Relaxed surfaces of PrTeRh (F-43m)

Miller indices refer to the conventional cell with roughly a = 6.7 Å. A slab's termination, or an adsorbate's site, needn't be the most stable one. Unless it was free, the lattice is the bulk crystal's, which may come from another functional.

A (110) slab (7 Pr, 7 Rh and 7 Te atoms), relaxed in r2SCAN+rVV10:
21
Lattice="4.7047 0 0 0 6.6535 0 0 0 29.6741" pbc="T T F"
Te 0 3.304 7.698
Pr 0 6.63 7.77
Rh 2.352 1.577 8.044
Pr 2.352 3.32 10.1
Rh 0 5.104 10.116
Te 2.352 6.613 10.123
Pr 0 0.025 12.485
Rh 2.352 1.675 12.493
Te 0 3.339 12.482
Te 2.352 0.003 14.837
Pr 2.352 3.335 14.837
Rh 0 5.006 14.837
Pr 0 0.025 17.19
Rh 2.352 1.675 17.181
Te 0 3.339 17.192
Pr 2.352 3.32 19.574
Rh 0 5.104 19.558
Te 2.352 6.613 19.551
Rh 2.352 1.577 21.63
Pr 0 6.63 21.904
Te 0 3.304 21.976

A (100) slab (10 Pr, 10 Rh and 10 Te atoms), relaxed in r2SCAN+rVV10:
30
Lattice="6.6535 0 0 0 6.6535 0 0 0 32.1937" pbc="T T F"
Rh 1.663 4.99 8.309
Pr 6.615 0.038 9.439
Pr 3.365 3.289 9.439
Te 3.342 0.016 9.452
Te 6.638 3.311 9.452
Rh 1.663 1.663 11.134
Rh 4.99 4.99 11.134
Te 6.646 0.007 12.759
Pr 0.008 3.335 12.773
Te 3.334 3.319 12.759
Pr 3.318 6.645 12.773
Rh 4.99 1.663 14.427
Rh 1.663 4.99 14.444
Te 3.326 0 16.097
Pr 6.651 0 16.097
Te 0.001 3.327 16.097
Pr 3.329 3.327 16.097
Rh 1.663 1.663 17.75
Rh 4.99 4.99 17.767
Pr 3.318 0.008 19.421
Pr 0.008 3.319 19.421
Te 3.334 3.334 19.435
Te 6.646 6.646 19.435
Rh 4.99 1.663 21.06
Rh 1.663 4.99 21.06
Te 6.638 3.343 22.742
Te 3.342 6.638 22.742
Pr 3.365 3.365 22.755
Pr 6.615 6.615 22.755
Rh 1.663 1.663 23.884

A (210) slab (20 Pr, 20 Rh and 20 Te atoms), relaxed in r2SCAN+rVV10 with the first 26 atoms held:
60
Lattice="8.1488 0 0 -2.7163 12.1475 0 0 0 30.4376" pbc="T T F"
Rh 0 1.822 12.243
Rh 2.716 7.896 12.243
Pr 5.433 1.215 12.987
Te 6.791 4.252 12.987
Pr 0 7.289 12.987
Te 1.358 10.325 12.987
Rh 4.074 3.644 13.731
Rh -1.358 9.718 13.731
Te 0 0 14.475
Pr 1.358 3.037 14.475
Te 2.716 6.074 14.475
Pr 4.074 9.111 14.475
Rh 0 5.466 15.219
Rh 2.716 11.54 15.219
Te 4.074 1.822 15.963
Pr 5.433 4.859 15.963
Te -1.358 7.896 15.963
Pr 0 10.933 15.963
Rh 1.358 1.215 16.707
Rh 4.074 7.289 16.707
Pr 6.791 0.607 17.45
Te 0 3.644 17.45
Pr 1.358 6.681 17.45
Te 2.716 9.718 17.45
Rh 5.433 3.037 18.194
Rh 0 9.111 18.194
Rh 6.413 2.514 8.206
Te 5.35 4.974 8.423
Te -0.09 10.931 8.511
Pr 3.959 1.826 8.551
Pr -1.327 7.9 8.618
Rh 2.731 4.171 9.536
Rh 5.402 10.185 9.53
Te 6.741 0.508 9.917
Pr 2.618 9.65 9.941
Pr -0.07 3.623 10.01
Te 1.329 6.63 9.987
Rh -1.372 6.175 10.755
Rh 1.38 12.136 10.807
Te 2.673 2.381 11.514
Pr 4.062 5.425 11.483
Te 5.366 8.453 11.51
Pr -1.389 11.511 11.492
Te 4.068 5.393 18.926
Pr 5.409 8.466 18.943
Te -1.359 11.46 18.919
Pr 2.713 2.382 18.964
Rh 4.062 10.944 19.63
Rh 1.435 4.909 19.678
Pr 6.812 4.185 20.435
Te -0.037 7.23 20.445
Te 5.416 1.113 20.52
Pr 1.381 10.208 20.49
Rh 2.725 0.482 20.87
Rh 5.246 6.634 20.938
Pr 2.682 6.107 21.831
Pr -2.621 12.06 21.875
Te 1.516 3.053 21.995
Te 4.13 9.068 21.958
Rh 7.135 2.2 22.225

A (331) slab (20 Pr, 20 Rh and 20 Te atoms), relaxed in r2SCAN+rVV10 with the first 26 atoms held:
60
Lattice="9.4094 0 0 2.3524 10.2537 0 0 0 30.8241" pbc="T T F"
Te 4.705 4.317 12.359
Te 9.409 4.317 12.359
Rh 2.352 2.698 12.741
Rh 7.057 2.698 12.741
Pr 4.705 1.079 13.122
Pr 9.409 1.079 13.122
Te 2.352 8.095 13.886
Te 7.057 8.095 13.886
Rh 4.705 6.476 14.267
Rh 9.409 6.476 14.267
Pr 2.352 4.857 14.649
Pr 7.057 4.857 14.649
Te 2.352 1.619 15.412
Te 7.057 1.619 15.412
Rh 0 0 15.794
Rh 4.705 0 15.794
Pr 4.705 8.635 16.175
Pr 9.409 8.635 16.175
Te 4.705 5.397 16.938
Te 9.409 5.397 16.938
Rh 2.352 3.778 17.32
Rh 7.057 3.778 17.32
Pr 4.705 2.159 17.702
Pr 9.409 2.159 17.702
Te 2.352 9.174 18.465
Te 7.057 9.174 18.465
Te 4.706 3.032 7.675
Rh 2.576 1.49 8.504
Rh 6.836 1.483 8.495
Pr 7.053 10.059 8.517
Pr 0.005 0.009 8.554
Te 2.359 7.061 9.225
Te 7.052 6.96 9.265
Rh 4.703 5.345 9.863
Pr 2.357 3.821 10.016
Pr 7.052 3.789 10.028
Rh 9.419 5.473 9.961
Te 2.344 0.503 10.882
Te 7.067 0.506 10.881
Rh 2.357 9.288 11.109
Rh 7.05 9.24 11.219
Pr 4.701 7.527 11.555
Pr 9.413 7.555 11.577
Rh 4.716 7.648 18.848
Rh 9.398 7.656 18.855
Pr 2.345 5.938 19.232
Pr 7.063 5.937 19.242
Te 2.368 2.58 20.001
Te 7.043 2.584 20.001
Rh 4.707 1.073 20.307
Rh 9.409 1.118 20.254
Pr 4.729 9.605 20.905
Pr 9.386 9.609 20.91
Te 4.689 6.399 21.549
Rh 2.269 4.646 21.623
Rh 7.148 4.647 21.633
Te 9.422 6.406 21.587
Pr 4.707 3.212 22.245
Pr 9.411 3.182 22.236
Te 4.701 0.143 22.997
